Relaxed structures: Im-3m Ta(100) on Fm-3m La(100)

5 cells of Ta(100) on 4 of La(100), with [012] along [011]; the film is strained by +0.9% and +0.9% in the plane and −1.2% along its normal. The learned potential PET-MAD placed the film on the substrate, for up to three pairs of terminations. DFT then relaxed up to 6 Å on each side of the interface, with the rest of the substrate held and the rest of the film rigid, and the same atoms of each slab alone.

The interface (La20Ta35), relaxed in r2SCAN+rVV10:
55
Lattice="7.4313 0 0 0 7.4313 0 0 0 34.56" pbc="T T F"
La 0.004 3.695 6.51
La 3.72 3.695 6.51
La 0.004 7.411 6.51
La 3.72 7.411 6.51
La 1.865 1.846 8.858
La 5.58 1.846 8.858
La 1.865 5.562 8.858
La 5.58 5.562 8.858
La 0 0 11.576
La 3.716 0 11.576
La 0 3.716 11.576
La 3.716 3.716 11.576
La 5.596 5.577 13.835
La 5.564 1.848 13.901
La 1.918 5.561 13.899
La 1.845 1.865 15.502
La 6.684 0.202 16.651
La 4.501 3.546 16.657
La 0.196 4.507 16.656
La 3.538 6.689 16.652
Ta 4.1 1.198 18.849
Ta 1.183 7.093 18.847
Ta 7.073 2.572 18.851
Ta 2.558 4.122 18.854
Ta 5.581 5.601 18.92
Ta 6.338 0.411 20.346
Ta 4.832 3.364 20.344
Ta 0.392 4.853 20.345
Ta 3.345 6.359 20.346
Ta 1.868 1.889 20.356
Ta 4.091 1.155 21.971
Ta 7.076 2.627 21.972
Ta 2.603 4.114 21.971
Ta 5.585 5.605 21.96
Ta 1.131 7.099 21.973
Ta 6.324 0.405 23.634
Ta 1.865 1.891 23.634
Ta 4.838 3.377 23.634
Ta 0.379 4.863 23.634
Ta 3.352 6.35 23.634
Ta 4.095 1.148 25.289
Ta 7.068 2.634 25.289
Ta 2.609 4.121 25.289
Ta 5.581 5.607 25.289
Ta 1.123 7.093 25.289
Ta 6.32 0.404 26.947
Ta 1.862 1.89 26.947
Ta 4.834 3.377 26.947
Ta 0.375 4.863 26.947
Ta 3.348 6.349 26.947
Ta 4.089 1.147 28.362
Ta 7.062 2.634 28.362
Ta 2.603 4.12 28.362
Ta 5.575 5.606 28.362
Ta 1.117 7.092 28.362

The strained slab of Im-3m Ta(100) alone (Ta35), relaxed in r2SCAN+rVV10:
35
Lattice="7.4313 0 0 0 7.4313 0 0 0 23.04" pbc="T T F"
Ta 4.107 1.158 6.78
Ta 7.08 2.644 6.781
Ta 2.621 4.13 6.781
Ta 5.593 5.617 6.781
Ta 1.134 7.103 6.781
Ta 6.337 0.415 8.178
Ta 1.878 1.901 8.178
Ta 4.851 3.388 8.178
Ta 0.392 4.874 8.178
Ta 3.364 6.36 8.178
Ta 4.109 1.158 9.813
Ta 7.081 2.644 9.813
Ta 2.623 4.13 9.813
Ta 5.595 5.617 9.813
Ta 1.137 7.103 9.813
Ta 6.339 0.415 11.518
Ta 1.881 1.901 11.518
Ta 4.853 3.387 11.518
Ta 0.394 4.873 11.518
Ta 3.367 6.36 11.518
Ta 4.11 1.158 13.172
Ta 7.083 2.644 13.172
Ta 2.624 4.13 13.172
Ta 5.596 5.617 13.172
Ta 1.138 7.103 13.172
Ta 6.336 0.414 14.83
Ta 1.877 1.9 14.83
Ta 4.849 3.386 14.83
Ta 0.391 4.873 14.83
Ta 3.363 6.359 14.83
Ta 4.104 1.157 16.246
Ta 7.077 2.643 16.246
Ta 2.618 4.13 16.246
Ta 5.591 5.616 16.246
Ta 1.132 7.102 16.246
